Relaxed structures: P4/mmm NbIr(101) on P4/nmm LaOCl(001)

6 cells of NbIr(101) on 5 of LaOCl(001), with [010] along [110]; the film is strained by +1.6% and +0.7% in the plane and −1.1% along its normal. The learned potential PET-MAD placed the film on the substrate, for up to three pairs of terminations. DFT then relaxed up to 6 Å on each side of the interface, with the rest of the substrate held and the rest of the film rigid, and the same atoms of each slab alone.

The interface (30 Cl, 36 Ir, 30 La, 36 Nb and 30 O atoms), relaxed in r2SCAN+rVV10:
162
Lattice="4.0991 4.0991 0 -12.2973 8.1982 0 0 0 46.08" pbc="T T F"
Cl -6.151 4.102 6.53
Cl -2.051 4.102 6.53
Cl 2.048 4.102 6.53
Cl -10.25 8.201 6.53
Cl -6.151 8.201 6.53
La 0.003 2.049 7.943
La -8.196 6.148 7.943
La -4.097 6.148 7.943
La 0.003 6.148 7.943
La -8.196 10.247 7.943
O -2.045 2.05 9.155
O -4.094 4.1 9.158
O 0.005 4.1 9.158
O -6.144 6.149 9.155
O -2.045 6.149 9.155
O -12.292 8.199 9.158
O -8.193 8.199 9.158
O -4.094 8.199 9.158
O -10.243 10.248 9.155
O -6.144 10.248 9.155
La -6.146 4.101 10.365
La -2.047 4.101 10.365
La 2.052 4.101 10.365
La -10.245 8.2 10.365
La -6.146 8.2 10.365
Cl 0 2.05 11.718
Cl -8.198 6.149 11.718
Cl -4.099 6.149 11.718
Cl 0 6.149 11.718
Cl -8.198 10.248 11.718
Cl -6.149 4.099 13.521
Cl -2.05 4.099 13.521
Cl 2.05 4.099 13.521
Cl -10.248 8.198 13.521
Cl -6.149 8.198 13.521
La 0 2.05 14.852
La -8.198 6.149 14.852
La -4.099 6.149 14.852
La 0 6.149 14.852
La -8.198 10.248 14.852
O 0 0 16.064
O -2.05 2.05 16.064
O 2.05 2.05 16.064
O -4.099 4.099 16.064
O 0 4.099 16.064
O -6.149 6.149 16.064
O -2.05 6.149 16.064
O -8.198 8.198 16.064
O -4.099 8.198 16.064
O -6.149 10.248 16.064
La -6.149 4.099 17.276
La -2.05 4.099 17.276
La 2.05 4.099 17.276
La -10.248 8.198 17.276
La -6.149 8.198 17.276
Cl 0 2.05 18.607
Cl -8.198 6.149 18.607
Cl -4.099 6.149 18.607
Cl 0 6.149 18.607
Cl -8.198 10.248 18.607
Cl -6.149 4.099 20.41
Cl -2.05 4.099 20.41
Cl 2.05 4.099 20.41
Cl -10.248 8.198 20.41
Cl -6.149 8.198 20.41
La 0.007 2.043 21.723
La 0.002 6.147 21.728
La -4.106 6.156 21.728
La -8.19 10.24 21.749
La -8.203 6.154 21.75
O -2.031 2.043 22.911
O -4.104 4.114 22.914
O 0.007 4.082 22.91
O -2.064 6.154 22.914
O -8.197 8.197 22.933
O -6.147 10.247 22.933
O 2.056 2.055 22.988
O 4.094 4.093 22.988
O -6.153 6.142 22.993
O -4.091 8.203 22.993
La 2.029 4.12 24.141
La -2.024 8.173 24.14
La -2.047 4.098 24.161
La -10.253 8.205 24.18
La -6.142 8.193 24.191
Cl 0.013 6.137 25.305
Cl -0.09 2.14 25.452
Cl -4.01 6.061 25.456
Cl -8.419 6.371 25.539
Cl -7.98 10.031 25.535
Nb -0.316 2.368 28.023
Nb -3.766 5.818 28.033
Nb -9.166 7.119 28.058
Nb -7.223 9.276 28.084
Nb 1.698 4.456 28.238
Nb -1.715 7.866 28.243
Ir -3.05 3.072 28.384
Ir -1.021 5.096 28.383
Ir -6.466 6.501 28.402
Ir -4.451 8.514 28.401
Ir -9.899 9.876 28.397
Ir -7.827 11.949 28.398
Ir -1.412 1.451 30.391
Ir 0.601 3.464 30.39
Ir -4.834 4.867 30.394
Ir -2.817 6.885 30.394
Ir -8.262 8.258 30.35
Ir -6.206 10.315 30.351
Nb -2.11 4.161 30.555
Nb -7.574 5.525 30.592
Nb -0.047 6.196 30.596
Nb -5.53 7.58 30.59
Nb -10.977 8.929 30.58
Nb -8.921 10.972 30.591
Nb 0.114 1.939 32.785
Ir -2.617 2.623 32.785
Nb 2.164 3.988 32.785
Ir -0.567 4.673 32.785
Nb -3.302 5.355 32.785
Ir -6.033 6.039 32.785
Nb -8.767 6.721 32.785
Nb -1.252 7.404 32.785
Ir -3.983 8.089 32.785
Nb -6.717 8.771 32.785
Ir -9.449 9.455 32.785
Ir -7.399 11.505 32.785
Ir -0.409 0.415 35.054
Ir 1.641 2.465 35.054
Nb -1.094 3.147 35.054
Ir -3.825 3.831 35.054
Nb -6.559 4.513 35.054
Nb 0.956 5.196 35.054
Ir -1.775 5.881 35.054
Nb -4.51 6.562 35.054
Ir -7.241 7.247 35.054
Nb -9.975 7.929 35.054
Ir -5.191 9.297 35.054
Nb -7.925 9.979 35.054
Nb -2.292 4.342 37.252
Nb -7.757 5.708 37.252
Nb -0.242 6.391 37.252
Nb -5.708 7.758 37.252
Nb -11.173 9.124 37.252
Nb -9.124 11.174 37.252
Ir -1.576 1.582 37.475
Ir 0.473 3.632 37.475
Ir -4.992 4.998 37.475
Ir -2.943 7.048 37.475
Ir -8.408 8.414 37.475
Ir -6.359 10.464 37.475
Ir -3.338 3.341 39.485
Ir -1.288 5.391 39.485
Ir -6.753 6.757 39.485
Ir -4.704 8.807 39.485
Ir -10.169 10.173 39.485
Ir -8.12 12.223 39.485
Nb -0.607 2.663 39.667
Nb 1.443 4.713 39.667
Nb -4.022 6.079 39.667
Nb -9.488 7.446 39.667
Nb -1.973 8.129 39.667
Nb -7.438 9.495 39.667

The strained slab of P4/mmm NbIr(101) alone (36 Ir and 36 Nb atoms), relaxed in r2SCAN+rVV10:
72
Lattice="4.0991 4.0991 0 -12.2973 8.1982 0 0 0 25.6" pbc="T T F"
Nb -0.39 2.44 7.009
Nb 1.659 4.49 7.009
Nb -3.806 5.856 7.009
Nb -9.272 7.222 7.009
Nb -1.757 7.906 7.009
Nb -7.222 9.272 7.009
Ir -3.113 3.109 7.267
Ir -1.064 5.159 7.267
Ir -6.529 6.525 7.267
Ir -4.479 8.575 7.267
Ir -9.945 9.941 7.267
Ir -7.895 11.991 7.267
Ir -1.472 1.47 9.253
Ir 0.578 3.519 9.253
Ir -4.888 4.886 9.253
Ir -2.838 6.935 9.253
Ir -8.304 8.302 9.253
Ir -6.254 10.351 9.253
Nb -2.144 4.193 9.46
Nb -7.61 5.559 9.46
Nb -0.095 6.242 9.46
Nb -5.56 7.609 9.46
Nb -11.026 8.975 9.46
Nb -8.976 11.025 9.46
Nb 0.076 1.972 11.664
Ir -2.655 2.657 11.664
Nb 2.125 4.022 11.664
Ir -0.606 4.707 11.664
Nb -3.34 5.388 11.664
Ir -6.071 6.073 11.664
Nb -8.806 6.755 11.664
Nb -1.29 7.438 11.664
Ir -4.022 8.123 11.664
Nb -6.756 8.804 11.664
Ir -9.487 9.489 11.664
Ir -7.438 11.539 11.664
Ir -0.448 0.449 13.933
Ir 1.602 2.499 13.933
Nb -1.132 3.18 13.933
Ir -3.863 3.865 13.933
Nb -6.598 4.547 13.933
Nb 0.917 5.23 13.933
Ir -1.814 5.915 13.933
Nb -4.548 6.596 13.933
Ir -7.279 7.281 13.933
Nb -10.014 7.963 13.933
Ir -5.23 9.331 13.933
Nb -7.964 10.012 13.933
Nb -2.33 4.376 16.131
Nb -7.796 5.742 16.131
Nb -0.281 6.425 16.131
Nb -5.746 7.792 16.131
Nb -11.212 9.158 16.131
Nb -9.162 11.207 16.131
Ir -1.615 1.616 16.354
Ir 0.435 3.666 16.354
Ir -5.031 5.032 16.354
Ir -2.981 7.082 16.354
Ir -8.447 8.448 16.354
Ir -6.397 10.498 16.354
Ir -3.376 3.375 18.364
Ir -1.326 5.425 18.364
Ir -6.792 6.791 18.364
Ir -4.742 8.841 18.364
Ir -10.208 10.207 18.364
Ir -8.158 12.257 18.364
Nb -0.645 2.697 18.546
Nb 1.405 4.747 18.546
Nb -4.061 6.113 18.546
Nb -9.526 7.479 18.546
Nb -2.011 8.163 18.546
Nb -7.477 9.529 18.546
